Relaxed structures: P3121 AlPO4(10-10) on P21 HfZrO4(10-2) [ferroelectric hafnia (210)]

1 cell of AlPO4(10-10) on 1 of HfZrO4(10-2), with [1-210] along [010]; the film is strained by +4.4% and +3.4% in the plane and −2.9% along its normal. The learned potential PET-MAD placed the film on the substrate, for up to three pairs of terminations. DFT then relaxed up to 6 Å on each side of the interface, with the rest of the substrate held and the rest of the film rigid, and the same atoms of each slab alone.

The interface (15 Al, 16 Hf, 124 O, 15 P and 16 Zr atoms), relaxed in r2SCAN+rVV10:
186
Lattice="5.0603 0 0 0 11.3616 0 0 0 56" pbc="T T F"
O 1.368 4.872 7.071
O 1.587 10.679 7.114
Zr 2.374 6.415 7.748
Hf 0.441 0.662 7.939
O 1.16 8.015 7.894
O 1.599 2.275 8.063
O 4.154 2.334 8.143
O 3.64 8.148 8.062
Zr 0.257 3.958 8.501
O 4.137 5.685 8.462
Hf 2.388 9.625 8.622
O 4.069 10.917 8.81
Hf 4.942 7.504 9.484
O 1.514 0.152 9.622
O 1.582 6.122 9.574
Zr 2.731 2.023 9.76
O 1.373 3.62 10.207
O 1.186 8.995 10.31
O 3.886 3.712 10.404
O 3.704 9.056 10.503
O 4.38 1.262 10.823
Zr 4.965 10.682 10.86
O 4.27 6.402 11.114
Hf 2.571 5.185 11.16
O 1.856 1.8 11.855
Hf 0.066 2.923 11.912
O 1.8 6.89 12.199
Zr 2.492 8.789 12.194
O 1.254 10.521 12.52
O 1.252 4.476 12.683
O 3.782 10.608 12.666
O 3.784 4.562 12.83
Zr 5.04 6.275 13.148
O 4.362 8.197 13.117
Hf 2.516 0.738 13.448
O 4.335 1.874 13.445
O 1.805 8.74 14.231
Hf 5.046 9.876 14.228
Zr 2.51 4.338 14.529
O 1.832 2.416 14.559
O 1.254 6.051 14.847
O 1.252 0.006 15.01
O 3.782 6.138 14.993
O 3.784 0.092 15.157
O 4.362 3.728 15.444
Zr 5.04 1.806 15.475
Hf 2.516 7.629 15.776
O 4.335 8.765 15.773
O 1.805 4.27 16.558
Hf 5.046 5.406 16.555
O 1.832 9.308 16.886
Zr 2.51 11.23 16.856
O 1.254 1.581 17.174
O 3.782 1.668 17.32
O 1.252 6.898 17.337
O 3.784 6.984 17.484
Zr 5.04 8.697 17.802
O 4.362 10.619 17.772
Hf 2.516 3.16 18.103
O 4.335 4.296 18.1
Hf 5.046 0.936 18.882
O 1.805 11.162 18.885
O 1.832 4.838 19.213
Zr 2.51 6.76 19.183
O 1.254 8.473 19.501
O 3.782 8.56 19.647
O 1.252 2.428 19.665
O 3.789 2.53 19.849
O 4.346 6.143 20.148
Zr 5.039 4.234 20.153
Hf 2.56 10.091 20.407
O 4.363 11.222 20.448
Hf 0.019 7.814 21.208
O 1.799 6.674 21.263
O 1.82 0.408 21.482
Zr 2.451 2.347 21.493
O 1.212 4.006 21.817
O 1.331 9.289 21.93
O 3.742 4.077 22.044
O 3.865 9.407 22.098
Zr 0.113 11.061 22.521
O 4.083 1.552 22.681
Hf 2.515 5.579 22.876
O 4.249 6.912 22.885
O 1.596 2.167 23.492
Hf 4.963 3.403 23.68
Zr 2.684 9.134 23.736
O 1.712 7.339 24.014
O 1.516 10.719 24.008
O 1.199 4.87 24.268
O 4.005 10.757 24.258
Hf 2.916 1.067 24.506
O 3.776 5.028 24.511
Zr 0.009 6.497 24.813
O 4.189 2.372 25.184
O 4.062 8.246 25.288
O 1.727 0.841 26.219
O 2.201 9.69 26.439
Al 3.868 9.171 26.705
O 4.952 10.544 26.934
P 1.377 10.909 26.882
O 0.414 6.586 27.246
O 3.851 8.227 28.227
O 1.791 11.112 28.375
P 4.791 7.032 28.503
O 4.008 5.881 29.196
Al 0.764 0.17 29.617
O 0.712 7.561 29.649
O 4.213 10.861 29.726
O 0.836 1.815 30.094
O 2.135 3.938 30.49
Al 3.545 4.994 30.597
O 1.875 10.111 30.722
P 1.018 3.044 31.008
Al 0.761 8.577 31.031
P 3.43 10.424 30.964
O 4.788 3.839 31.125
O 4.19 9.218 31.523
O 3.242 6.235 31.835
O 3.43 0.274 31.892
O 1.372 2.431 32.382
O 1.491 7.946 32.494
Al 2.342 1.095 32.971
P 2.362 6.779 32.965
O 1.493 5.611 33.439
O 1.377 11.114 33.549
O 3.257 7.33 34.071
O 3.344 1.839 34.186
O 4.359 4.102 34.67
O 4.543 9.939 34.671
Al 0.865 4.864 34.883
P 0.872 10.547 34.876
P 3.4 3.012 35.171
Al 3.398 8.698 35.162
O 2.01 3.623 35.376
O 1.829 9.455 35.378
O 0.813 0.356 35.865
O 0.728 6.236 35.968
O 3.902 2.431 36.495
O 4.021 7.946 36.606
Al 4.873 1.095 37.083
P 4.892 6.779 37.077
O 4.023 5.611 37.551
O 3.908 11.114 37.661
O 0.727 7.33 38.183
O 0.814 1.839 38.298
O 1.829 4.102 38.782
O 2.012 9.939 38.784
Al 3.396 4.864 38.995
P 3.402 10.547 38.989
P 0.87 3.012 39.284
Al 0.868 8.698 39.275
O 4.541 3.623 39.488
O 4.359 9.455 39.49
O 3.344 0.356 39.977
O 3.258 6.236 40.081
O 1.372 2.431 40.607
O 1.491 7.946 40.718
Al 2.342 1.095 41.195
P 2.362 6.779 41.189
O 1.493 5.611 41.663
O 1.377 11.114 41.773
O 3.244 7.294 42.325
O 3.332 1.816 42.45
O 4.345 4.097 42.788
O 4.643 9.774 42.846
Al 0.837 4.92 43.115
P 0.911 10.463 43.082
P 3.383 3.058 43.34
Al 3.47 8.594 43.476
O 1.965 3.586 43.592
O 1.979 9.537 43.634
O 0.686 0.254 44.113
O 0.678 6.187 44.24
O 3.95 2.572 44.723
O 4.107 7.942 44.924
Al 0.181 1.493 45.137
P 4.858 6.682 45.446
O 3.731 5.562 45.528
O 0.802 1.657 46.681
O 1.737 3.922 46.74
Al 3.365 4.391 46.689
O 0.536 6.863 46.695
P 0.892 2.942 47.637
O 4.513 3.535 47.59
O 1.446 2.636 48.943

The strained slab of P3121 AlPO4(10-10) alone (15 Al, 60 O and 15 P atoms), relaxed in r2SCAN+rVV10:
90
Lattice="5.0603 0 0 0 11.3616 0 0 0 38.4" pbc="T T F"
O 1.439 11.185 7.417
P 1.296 10.379 8.612
O 2.165 9.074 8.689
O 4.902 9.942 8.989
Al 3.728 8.743 9.285
O 4.727 7.2 9.427
O 1.72 11.167 9.96
P 4.477 7.117 10.93
O 3.425 8.242 11.089
O 4.038 5.707 11.334
Al 0.892 0.134 11.368
O 4.309 10.912 11.657
O 0.636 7.493 11.833
O 1.01 1.708 12.083
O 2.06 3.942 12.536
O 1.995 10.127 12.608
Al 3.55 4.832 12.738
P 3.546 10.476 12.903
P 1.042 2.921 13.028
O 4.734 3.587 13.146
Al 0.894 8.648 13.091
O 4.345 9.343 13.556
O 3.474 0.326 13.83
O 3.331 6.164 13.888
O 1.451 2.386 14.412
O 1.57 7.901 14.524
Al 2.422 1.051 15
P 2.441 6.734 14.994
O 1.572 5.566 15.468
O 1.456 11.069 15.578
O 3.336 7.286 16.1
O 3.424 1.795 16.215
O 4.439 4.058 16.7
O 4.622 9.895 16.701
Al 0.944 4.819 16.913
P 0.951 10.502 16.906
P 3.479 2.967 17.201
Al 3.477 8.653 17.192
O 2.09 3.578 17.405
O 1.909 9.41 17.407
O 0.892 0.312 17.895
O 0.807 6.191 17.998
O 3.982 2.386 18.524
O 4.1 7.901 18.636
Al 4.952 1.051 19.112
P 4.971 6.734 19.107
O 4.102 5.566 19.581
O 3.987 11.069 19.691
O 0.806 7.286 20.212
O 0.893 1.795 20.328
O 1.908 4.058 20.812
O 2.091 9.895 20.813
Al 3.475 4.819 21.025
P 3.482 10.502 21.018
P 0.949 2.967 21.313
Al 0.947 8.653 21.304
O 4.62 3.578 21.518
O 4.439 9.41 21.52
O 3.423 0.312 22.007
O 3.337 6.191 22.11
O 1.451 2.386 22.637
O 1.57 7.901 22.748
Al 2.422 1.051 23.225
P 2.441 6.734 23.219
O 1.572 5.566 23.693
O 1.456 11.069 23.803
O 3.324 7.249 24.354
O 3.411 1.772 24.48
O 4.424 4.052 24.818
O 4.722 9.729 24.875
Al 0.916 4.876 25.145
P 0.99 10.418 25.111
P 3.462 3.014 25.37
Al 3.549 8.549 25.506
O 2.044 3.542 25.622
O 2.058 9.492 25.664
O 0.765 0.209 26.142
O 0.757 6.142 26.27
O 4.029 2.527 26.752
O 4.186 7.897 26.953
Al 0.26 1.448 27.167
P 4.937 6.637 27.476
O 3.81 5.518 27.558
O 0.881 1.613 28.711
Al 3.444 4.346 28.719
O 0.615 6.818 28.725
O 1.816 3.878 28.77
O 4.592 3.491 29.62
P 0.971 2.898 29.667
O 1.525 2.592 30.972
